Relaxed structures: Pm-3m FeRh(110) on F-43m ZnTe(110)

2 cells of FeRh(110) on 1 of ZnTe(110), with [1-10] along [1-10]; the film is strained by +1.9% and +1.9% in the plane and −2.1% along its normal. The learned potential PET-MAD placed the film on the substrate, for up to three pairs of terminations. DFT then relaxed up to 6 Å on each side of the interface, with the rest of the substrate held and the rest of the film rigid, and the same atoms of each slab alone.

The interface (12 Fe, 12 Rh, 9 Te and 9 Zn atoms), relaxed in r2SCAN+rVV10:
42
Lattice="4.303 0 0 0 6.0853 0 0 0 43.2" pbc="T T F"
Te 2.148 4.4 6.575
Zn 4.298 5.62 7.303
Zn 2.15 3.059 8.836
Te 4.3 1.528 8.941
Te 2.152 4.547 11.044
Zn 0.001 6.075 11.087
Te 0 1.521 13.21
Zn 2.151 3.043 13.21
Zn 0 0 15.362
Te 2.151 4.564 15.362
Te 0 1.521 17.513
Zn 2.151 3.043 17.513
Te 2.18 4.566 19.656
Zn 0.031 6.081 19.668
Zn 2.178 2.988 21.747
Te 0.034 1.501 21.828
Te 2.206 4.552 23.921
Zn 0.152 0.311 24.175
Fe 2.726 0.201 26.118
Fe 2.745 3.092 26.075
Rh 0.595 4.701 26.237
Rh 0.594 1.65 26.279
Fe 0.63 0.149 28.238
Fe 0.632 3.201 28.245
Rh 2.794 4.704 28.227
Rh 2.777 1.676 28.253
Fe 2.791 0.143 30.307
Rh 0.638 1.668 30.329
Fe 2.791 3.195 30.314
Rh 0.641 4.715 30.326
Fe 0.647 0.147 32.398
Rh 2.798 1.669 32.398
Fe 0.647 3.19 32.398
Rh 2.798 4.711 32.398
Fe 2.798 0.147 34.463
Rh 0.647 1.669 34.463
Fe 2.798 3.19 34.463
Rh 0.647 4.711 34.463
Fe 0.647 0.147 36.528
Rh 2.798 1.669 36.528
Fe 0.647 3.19 36.528
Rh 2.798 4.711 36.528

The strained slab of Pm-3m FeRh(110) alone (12 Fe and 12 Rh atoms), relaxed in r2SCAN+rVV10:
24
Lattice="4.303 0 0 0 6.0853 0 0 0 24" pbc="T T F"
Fe 3.126 2.633 6.766
Fe 3.126 5.676 6.766
Rh 0.974 1.112 6.918
Rh 0.974 4.155 6.918
Rh 3.126 1.112 8.888
Fe 0.974 2.633 8.854
Rh 3.126 4.154 8.888
Fe 0.974 5.676 8.854
Rh 0.975 1.112 10.96
Fe 3.126 2.633 10.958
Rh 0.975 4.155 10.96
Fe 3.126 5.676 10.958
Rh 3.126 1.112 13.032
Fe 0.974 2.633 13.032
Rh 3.126 4.155 13.032
Fe 0.974 5.676 13.032
Rh 0.974 1.112 15.097
Fe 3.126 2.633 15.097
Rh 0.974 4.155 15.097
Fe 3.126 5.676 15.097
Rh 3.126 1.112 17.162
Fe 0.974 2.633 17.162
Rh 3.126 4.155 17.162
Fe 0.974 5.676 17.162
